Relaxed structures: InP/InAs on InAs0.25P0.75(001)

Each layer is strained to the substrate's lattice, and an alloy is one quasirandom cell.

Bulk InAs, strained in its (001) plane (InAs), relaxed in r2SCAN+rVV10:
{"group": "I-4m2", "cell": {"a": 4.197, "c": 6.257}, "sites": [["As", "2d", 0, 0.5, 0.75], ["In", "2a", 0, 0, 0]]}

A superlattice of the two layers (6 As, 12 In and 6 P atoms), relaxed in r2SCAN:
24
Lattice="4.1967 0 0 0 4.1967 0 0 0 36.2652" pbc="T T T"
In 0 0 0.749
P 2.098 0 2.207
In 2.098 2.098 3.664
P 0 2.098 5.12
In 0 0 6.576
P 2.098 0 8.033
In 2.098 2.098 9.491
P 0 2.098 10.949
In 0 0 12.409
P 2.098 0 13.869
In 2.098 2.098 15.33
P 0 2.098 16.79
In 0 0 18.257
As 2.098 0 19.821
In 2.098 2.098 21.386
As 0 2.098 22.952
In 0 0 24.517
As 2.098 0 26.082
In 2.098 2.098 27.646
As 0 2.098 29.21
In 0 0 30.772
As 2.098 0 32.334
In 2.098 2.098 33.894
As 0 2.098 35.455
